Relaxed structures from a DFT study of interstitial Ti at the 30° Shockley partial in Si (Fd-3m)

They can include metastable forms and reference structures, such as a clean host or a free molecule. Learned potentials proposed many of the starting structures, and made any amorphous part.

The defect in the perfect supercell (Si576Ti, net moment 2 μB), relaxed in r2SCAN:
577
Lattice="20.0042 -18.8602 0 20.0042 18.8602 0 0 0 15.3993" pbc="T T T"
Si 20.005 -16.502 0.001
Si 22.228 -15.717 0.001
Si 15.559 -13.36 0
Si 22.227 -13.359 0.001
Si 17.782 -12.574 0.001
Si 24.45 -12.574 0.003
Si 11.114 -10.216 0
Si 17.781 -10.216 0.001
Si 24.441 -10.216 0.004
Si 13.337 -9.431 0
Si 20.003 -9.43 0.001
Si 26.66 -9.421 0.018
Si 13.337 -7.073 0.001
Si 20.003 -7.072 0.001
Si 26.66 -7.065 0.007
Si 8.892 -6.287 0
Si 15.559 -6.288 0.001
Si 22.224 -6.285 0.001
Si 28.879 -6.279 0.017
Si 8.892 -3.929 0.001
Si 15.559 -3.93 0.002
Si 22.224 -3.928 0.001
Si 28.884 -3.925 0.004
Si 35.569 -3.929 0.002
Si 4.447 -3.143 0
Si 11.115 -3.144 0.002
Si 17.782 -3.145 0.002
Si 24.446 -3.141 0.001
Si 31.104 -3.137 0.015
Si 4.447 -0.786 0.001
Si 11.115 -0.787 0.002
Si 17.782 -0.788 0.002
Si 24.448 -0.784 0
Si 31.115 -0.779 0.001
Si 37.788 -0.785 -0.001
Si 0.002 0 0
Si 6.669 -0.001 0.001
Si 13.338 -0.003 0.003
Si 20.004 0 0.001
Si 26.67 0.002 -0.001
Si 33.34 0 0
Si 6.669 2.356 0.002
Si 13.339 2.353 0.004
Si 20.005 2.357 0
Si 26.671 2.36 -0.001
Si 33.34 2.358 -0.001
Si 8.893 3.139 0.004
Si 15.561 3.138 0.003
Si 22.227 3.145 -0.001
Si 28.894 3.145 -0.001
Si 35.563 3.143 0
Si 8.894 5.495 0.008
Si 15.565 5.493 -0.001
Si 22.228 5.502 -0.001
Si 28.895 5.503 -0.001
Si 11.12 6.27 0.002
Si 17.784 6.285 -0.002
Si 24.45 6.289 -0.001
Si 31.118 6.287 -0.001
Si 11.104 8.615 0.033
Si 24.452 8.646 -0.001
Si 26.674 9.431 -0.001
Si 13.357 11.803 0.026
Si 26.674 11.788 0
Si 22.23 12.574 -0.001
Si 22.229 14.931 -0.001
Si 17.786 15.718 -0.001
Si 13.381 9.392 0.092
Si 18.893 -15.717 1.925
Si 18.893 -13.36 1.926
Si 25.562 -13.359 1.928
Si 14.448 -12.574 1.925
Si 21.115 -12.574 1.927
Si 14.448 -10.216 1.925
Si 21.112 -10.216 1.927
Si 27.777 -10.216 1.934
Si 10.004 -9.43 1.924
Si 16.67 -9.431 1.926
Si 23.332 -9.428 1.93
Si 29.995 -9.421 1.932
Si 10.004 -7.073 1.925
Si 16.67 -7.073 1.926
Si 23.33 -7.071 1.929
Si 29.996 -7.068 1.931
Si 12.226 -6.287 1.926
Si 18.892 -6.287 1.926
Si 25.549 -6.283 1.931
Si 32.215 -6.284 1.927
Si 5.559 -3.929 1.925
Si 12.226 -3.93 1.926
Si 18.892 -3.93 1.926
Si 25.554 -3.926 1.927
Si 32.227 -3.927 1.929
Si 7.781 -3.144 1.926
Si 14.449 -3.145 1.927
Si 21.114 -3.143 1.926
Si 27.775 -3.136 1.928
Si 34.451 -3.144 1.923
Si 1.113 -0.785 1.925
Si 7.781 -0.787 1.926
Si 14.449 -0.789 1.928
Si 21.115 -0.786 1.925
Si 27.779 -0.78 1.926
Si 34.452 -0.787 1.924
Si 3.336 0 1.926
Si 10.004 -0.003 1.928
Si 16.671 -0.003 1.927
Si 23.337 0.002 1.925
Si 30.003 0.005 1.926
Si 36.675 -0.001 1.924
Si 3.335 2.358 1.926
Si 10.004 2.354 1.929
Si 16.672 2.354 1.927
Si 23.338 2.359 1.924
Si 30.005 2.361 1.924
Si 36.675 2.357 1.925
Si 5.558 3.143 1.927
Si 12.228 3.135 1.93
Si 18.893 3.143 1.925
Si 25.56 3.146 1.923
Si 32.229 3.144 1.924
Si 12.224 5.492 1.931
Si 18.895 5.501 1.924
Si 25.561 5.503 1.923
Si 32.23 5.501 1.924
Si 7.78 6.287 1.929
Si 14.451 6.262 1.929
Si 21.117 6.288 1.924
Si 27.784 6.288 1.924
Si 21.119 8.645 1.923
Si 27.786 8.646 1.924
Si 16.696 9.436 1.923
Si 23.341 9.431 1.924
Si 16.675 11.793 1.924
Si 23.341 11.789 1.924
Si 18.899 12.574 1.924
Si 25.563 12.574 1.925
Si 18.897 14.932 1.924
Si 21.119 15.717 1.924
Si 14.486 8.618 1.986
Si 15.559 -13.36 3.85
Si 11.115 -10.216 3.849
Si 13.337 -9.43 3.85
Si 8.893 -6.287 3.85
Si 28.89 -3.925 3.849
Si 35.564 -3.928 3.849
Si 4.448 -3.143 3.85
Si 31.113 -3.139 3.85
Si 24.448 -0.783 3.85
Si 31.115 -0.782 3.849
Si 37.787 -0.786 3.849
Si 0.001 0 3.849
Si 26.669 0.005 3.85
Si 33.339 0 3.848
Si 20.005 2.357 3.85
Si 26.671 2.362 3.849
Si 33.34 2.358 3.849
Si 22.227 3.145 3.849
Si 28.893 3.147 3.849
Si 35.563 3.143 3.849
Si 22.229 5.502 3.848
Si 28.895 5.503 3.849
Si 17.785 6.285 3.85
Si 24.451 6.289 3.848
Si 31.118 6.287 3.849
Si 24.453 8.646 3.848
Si 26.675 9.431 3.849
Si 13.333 11.795 3.848
Si 20.008 11.789 3.849
Si 26.675 11.789 3.849
Si 15.558 12.575 3.846
Si 22.231 12.574 3.85
Si 22.23 14.932 3.849
Si 17.783 15.717 3.848
Si 20.005 -16.503 3.85
Si 22.227 -15.717 3.851
Si 22.227 -13.359 3.851
Si 17.782 -12.574 3.85
Si 24.449 -12.573 3.852
Si 17.78 -10.217 3.851
Si 24.444 -10.215 3.853
Si 20.002 -9.43 3.852
Si 26.665 -9.428 3.854
Si 13.337 -7.073 3.85
Si 20 -7.073 3.853
Si 26.665 -7.07 3.852
Si 15.559 -6.288 3.851
Si 22.221 -6.286 3.853
Si 28.887 -6.283 3.852
Si 8.893 -3.93 3.85
Si 15.559 -3.931 3.852
Si 22.223 -3.928 3.852
Si 11.115 -3.145 3.852
Si 17.782 -3.146 3.851
Si 24.445 -3.14 3.851
Si 4.447 -0.786 3.85
Si 11.115 -0.788 3.852
Si 17.783 -0.789 3.851
Si 6.67 0 3.851
Si 13.338 -0.004 3.854
Si 20.004 0 3.85
Si 6.669 2.357 3.852
Si 13.339 2.352 3.855
Si 8.892 3.142 3.852
Si 15.561 3.136 3.854
Si 8.89 5.5 3.853
Si 15.565 5.492 3.857
Si 11.112 6.286 3.851
Si 11.105 8.644 3.851
Si 17.792 8.643 3.853
Si 13.323 9.438 3.863
Si 20.012 9.432 3.85
Si 18.893 -15.717 5.775
Si 18.893 -13.36 5.775
Si 25.561 -13.359 5.777
Si 14.448 -12.574 5.775
Si 21.116 -12.573 5.776
Si 14.447 -10.216 5.775
Si 21.112 -10.216 5.777
Si 27.779 -10.214 5.777
Si 10.004 -9.43 5.774
Si 16.669 -9.431 5.776
Si 23.333 -9.428 5.777
Si 29.999 -9.426 5.776
Si 10.004 -7.073 5.775
Si 16.668 -7.074 5.776
Si 23.334 -7.071 5.776
Si 30.002 -7.069 5.774
Si 12.226 -6.288 5.776
Si 18.889 -6.287 5.777
Si 25.555 -6.284 5.776
Si 32.224 -6.281 5.773
Si 5.56 -3.929 5.775
Si 12.226 -3.931 5.776
Si 18.891 -3.93 5.776
Si 25.557 -3.926 5.775
Si 32.226 -3.924 5.773
Si 7.782 -3.143 5.775
Si 14.449 -3.147 5.777
Si 21.112 -3.142 5.776
Si 27.779 -3.138 5.773
Si 34.45 -3.142 5.772
Si 1.113 -0.786 5.774
Si 7.781 -0.786 5.776
Si 14.45 -0.79 5.777
Si 21.115 -0.785 5.775
Si 27.781 -0.781 5.773
Si 34.452 -0.785 5.773
Si 3.336 0 5.775
Si 10.004 -0.001 5.777
Si 16.672 -0.005 5.777
Si 23.336 0.003 5.774
Si 30.003 0.005 5.772
Si 36.675 0 5.774
Si 3.335 2.358 5.776
Si 10.003 2.356 5.777
Si 16.674 2.351 5.776
Si 23.338 2.36 5.774
Si 30.005 2.361 5.773
Si 36.675 2.357 5.774
Si 5.558 3.144 5.776
Si 12.226 3.142 5.777
Si 18.895 3.142 5.775
Si 25.559 3.148 5.773
Si 32.229 3.144 5.774
Si 12.223 5.501 5.777
Si 18.896 5.5 5.774
Si 25.561 5.504 5.774
Si 32.23 5.501 5.774
Si 7.778 6.288 5.777
Si 14.446 6.285 5.776
Si 21.119 6.287 5.774
Si 27.784 6.289 5.774
Si 14.449 8.644 5.774
Si 21.124 8.645 5.773
Si 27.786 8.646 5.774
Si 16.672 9.434 5.773
Si 23.345 9.431 5.773
Si 16.67 11.791 5.772
Si 23.344 11.789 5.773
Si 18.895 12.575 5.773
Si 25.565 12.574 5.774
Si 18.895 14.932 5.773
Si 21.118 15.717 5.774
Si 20.005 -16.503 7.7
Si 22.228 -15.716 7.701
Si 15.559 -13.359 7.7
Si 22.227 -13.359 7.701
Si 17.782 -12.574 7.7
Si 24.45 -12.572 7.701
Si 11.115 -10.216 7.7
Si 17.78 -10.217 7.701
Si 24.446 -10.215 7.7
Si 13.337 -9.431 7.7
Si 20.002 -9.43 7.701
Si 26.667 -9.427 7.699
Si 13.336 -7.073 7.701
Si 20.001 -7.073 7.701
Si 26.667 -7.069 7.699
Si 8.893 -6.287 7.7
Si 15.559 -6.288 7.702
Si 22.222 -6.286 7.7
Si 28.889 -6.28 7.696
Si 8.893 -3.929 7.7
Si 15.559 -3.931 7.702
Si 22.224 -3.928 7.7
Si 28.891 -3.923 7.697
Si 35.565 -3.927 7.696
Si 4.448 -3.143 7.699
Si 11.115 -3.145 7.701
Si 17.781 -3.145 7.702
Si 24.445 -3.14 7.698
Si 31.113 -3.136 7.695
Si 4.447 -0.785 7.7
Si 11.115 -0.788 7.701
Si 17.783 -0.788 7.702
Si 24.448 -0.782 7.698
Si 31.115 -0.78 7.696
Si 37.787 -0.785 7.698
Si 0.001 0 7.699
Si 6.67 0 7.701
Si 13.338 -0.003 7.701
Si 20.004 0 7.7
Si 26.669 0.006 7.696
Si 33.34 0.001 7.697
Si 6.669 2.357 7.701
Si 13.338 2.354 7.7
Si 20.005 2.358 7.7
Si 26.671 2.362 7.697
Si 33.34 2.358 7.698
Si 8.892 3.143 7.702
Si 15.561 3.137 7.699
Si 22.227 3.145 7.699
Si 28.893 3.147 7.698
Si 35.563 3.144 7.699
Si 8.89 5.501 7.701
Si 15.564 5.493 7.696
Si 22.229 5.502 7.699
Si 28.895 5.504 7.699
Si 11.112 6.288 7.703
Si 17.785 6.286 7.699
Si 24.451 6.289 7.699
Si 31.118 6.287 7.699
Si 11.107 8.645 7.7
Si 17.792 8.644 7.692
Si 24.454 8.646 7.699
Si 13.325 9.441 7.686
Si 20.013 9.432 7.696
Si 26.676 9.431 7.699
Si 13.334 11.797 7.698
Si 20.011 11.789 7.695
Si 26.675 11.788 7.699
Si 15.559 12.576 7.698
Si 22.232 12.574 7.696
Si 22.23 14.932 7.698
Si 17.783 15.718 7.697
Si 18.894 -15.717 9.625
Si 18.893 -13.36 9.625
Si 25.562 -13.358 9.626
Si 14.448 -12.573 9.624
Si 21.116 -12.573 9.626
Si 14.448 -10.216 9.625
Si 21.113 -10.216 9.626
Si 27.781 -10.214 9.62
Si 10.004 -9.43 9.624
Si 16.67 -9.431 9.626
Si 23.333 -9.428 9.623
Si 30 -9.417 9.621
Si 10.003 -7.073 9.625
Si 16.67 -7.074 9.626
Si 23.332 -7.07 9.624
Si 29.998 -7.063 9.617
Si 12.226 -6.287 9.626
Si 18.892 -6.287 9.626
Si 25.552 -6.28 9.621
Si 32.217 -6.278 9.618
Si 5.559 -3.929 9.624
Si 12.226 -3.93 9.626
Si 18.892 -3.93 9.626
Si 25.556 -3.924 9.622
Si 32.227 -3.922 9.616
Si 7.781 -3.144 9.625
Si 14.448 -3.145 9.626
Si 21.114 -3.143 9.625
Si 27.776 -3.133 9.618
Si 34.452 -3.143 9.621
Si 1.113 -0.785 9.624
Si 7.781 -0.787 9.626
Si 14.449 -0.788 9.626
Si 21.115 -0.785 9.625
Si 27.779 -0.778 9.62
Si 34.452 -0.785 9.622
Si 3.336 0.001 9.625
Si 10.004 -0.002 9.626
Si 16.671 -0.002 9.626
Si 23.337 0.002 9.624
Si 30.003 0.005 9.62
Si 36.675 0 9.623
Si 3.336 2.358 9.625
Si 10.004 2.355 9.626
Si 16.672 2.356 9.626
Si 23.338 2.359 9.624
Si 30.005 2.362 9.623
Si 36.675 2.358 9.624
Si 5.558 3.144 9.626
Si 12.227 3.138 9.626
Si 18.894 3.143 9.625
Si 25.56 3.146 9.624
Si 32.229 3.144 9.623
Si 12.223 5.495 9.625
Si 18.895 5.501 9.625
Si 25.562 5.503 9.624
Si 32.23 5.502 9.624
Si 7.781 6.288 9.626
Si 14.451 6.262 9.626
Si 21.117 6.288 9.624
Si 27.784 6.288 9.624
Si 14.485 8.618 9.563
Si 21.121 8.645 9.622
Si 27.786 8.645 9.624
Si 16.695 9.437 9.621
Si 23.343 9.432 9.622
Si 16.679 11.793 9.618
Si 23.341 11.789 9.622
Si 18.902 12.575 9.619
Si 25.564 12.574 9.623
Si 18.898 14.932 9.621
Si 21.12 15.718 9.622
Si 20.006 -16.502 11.549
Si 15.559 -13.359 11.549
Si 11.114 -10.216 11.549
Si 24.442 -10.215 11.549
Si 26.662 -9.419 11.534
Si 26.665 -7.063 11.545
Si 8.892 -6.287 11.55
Si 28.882 -6.273 11.53
Si 22.225 -3.928 11.55
Si 28.885 -3.92 11.542
Si 35.57 -3.929 11.542
Si 4.447 -3.143 11.549
Si 24.447 -3.14 11.549
Si 31.105 -3.134 11.531
Si 4.447 -0.786 11.55
Si 24.448 -0.783 11.549
Si 31.115 -0.777 11.545
Si 37.788 -0.785 11.547
Si 0.002 0.001 11.549
Si 20.004 0 11.55
Si 26.67 0.003 11.548
Si 33.341 0.001 11.546
Si 20.005 2.357 11.55
Si 26.671 2.36 11.549
Si 33.341 2.359 11.548
Si 22.227 3.145 11.549
Si 28.894 3.145 11.548
Si 35.564 3.144 11.549
Si 8.893 5.497 11.548
Si 22.229 5.502 11.549
Si 28.895 5.502 11.549
Si 24.451 6.289 11.548
Si 31.118 6.287 11.549
Si 11.106 8.62 11.522
Si 17.791 8.642 11.55
Si 24.452 8.646 11.548
Si 13.387 9.401 11.457
Si 20.011 9.432 11.546
Si 26.674 9.431 11.548
Si 13.36 11.808 11.516
Si 20.01 11.788 11.546
Si 26.674 11.789 11.549
Si 15.576 12.574 11.547
Si 22.231 12.574 11.547
Si 22.229 14.932 11.548
Si 17.787 15.718 11.546
Si 22.228 -15.716 11.55
Si 22.227 -13.359 11.551
Si 17.782 -12.574 11.55
Si 24.451 -12.573 11.55
Si 17.781 -10.216 11.551
Si 13.337 -9.431 11.55
Si 20.003 -9.43 11.551
Si 13.336 -7.073 11.551
Si 20.003 -7.072 11.551
Si 15.559 -6.287 11.551
Si 22.224 -6.285 11.55
Si 8.892 -3.929 11.55
Si 15.559 -3.93 11.551
Si 11.115 -3.144 11.551
Si 17.781 -3.144 11.551
Si 11.115 -0.787 11.551
Si 17.782 -0.787 11.551
Si 6.67 -0.001 11.55
Si 13.338 -0.002 11.551
Si 6.669 2.356 11.551
Si 13.338 2.354 11.552
Si 8.893 3.14 11.551
Si 15.561 3.139 11.552
Si 15.564 5.496 11.556
Si 11.119 6.274 11.556
Si 17.785 6.286 11.551
Si 18.895 -15.716 13.475
Si 18.894 -13.359 13.475
Si 25.557 -13.364 13.476
Si 14.448 -12.574 13.474
Si 21.116 -12.573 13.475
Si 14.448 -10.216 13.475
Si 21.114 -10.215 13.476
Si 27.718 -10.238 13.476
Si 10.003 -9.43 13.474
Si 16.67 -9.43 13.475
Si 23.336 -9.427 13.476
Si 29.907 -9.444 13.48
Si 10.003 -7.073 13.475
Si 16.67 -7.073 13.475
Si 23.336 -7.07 13.475
Si 29.946 -7.029 13.473
Si 12.225 -6.287 13.475
Si 18.892 -6.287 13.476
Si 25.558 -6.282 13.475
Si 32.208 -6.188 13.467
Si 5.558 -3.929 13.474
Si 12.226 -3.93 13.476
Si 18.892 -3.929 13.476
Si 25.556 -3.925 13.474
Si 32.229 -3.859 13.473
Si 7.781 -3.144 13.475
Si 14.448 -3.145 13.476
Si 21.114 -3.142 13.475
Si 27.779 -3.141 13.473
Si 34.474 -3.137 13.471
Si 1.113 -0.786 13.474
Si 7.781 -0.787 13.476
Si 14.449 -0.788 13.476
Si 21.115 -0.785 13.475
Si 27.781 -0.784 13.473
Si 34.456 -0.779 13.472
Si 3.335 -0.001 13.475
Si 10.004 -0.002 13.476
Si 16.672 -0.003 13.476
Si 23.337 0.002 13.474
Si 30.003 0.002 13.473
Si 36.679 0.003 13.473
Si 3.334 2.356 13.475
Si 10.004 2.356 13.477
Si 16.672 2.354 13.476
Si 23.338 2.359 13.474
Si 30.005 2.36 13.473
Si 36.676 2.36 13.474
Si 5.557 3.139 13.476
Si 12.228 3.136 13.478
Si 18.894 3.142 13.475
Si 25.56 3.146 13.473
Si 32.229 3.143 13.473
Si 12.227 5.491 13.478
Si 18.896 5.5 13.474
Si 25.561 5.503 13.473
Si 32.23 5.501 13.474
Si 7.782 6.265 13.478
Si 14.445 6.278 13.479
Si 21.118 6.288 13.473
Si 27.784 6.288 13.473
Si 14.468 8.631 13.474
Si 21.12 8.645 13.472
Si 27.785 8.645 13.473
Si 16.679 9.436 13.47
Si 23.342 9.431 13.473
Ti 12.219 10.22 13.475
Si 16.68 11.79 13.47
Si 23.341 11.789 13.473
Si 18.9 12.574 13.471
Si 25.563 12.574 13.474
Si 18.895 14.931 13.472
Si 21.118 15.717 13.473
Si 17.789 8.642 15.393
Si 20.009 9.431 15.396
Si 20.009 11.788 15.397
Si 15.573 12.573 15.391
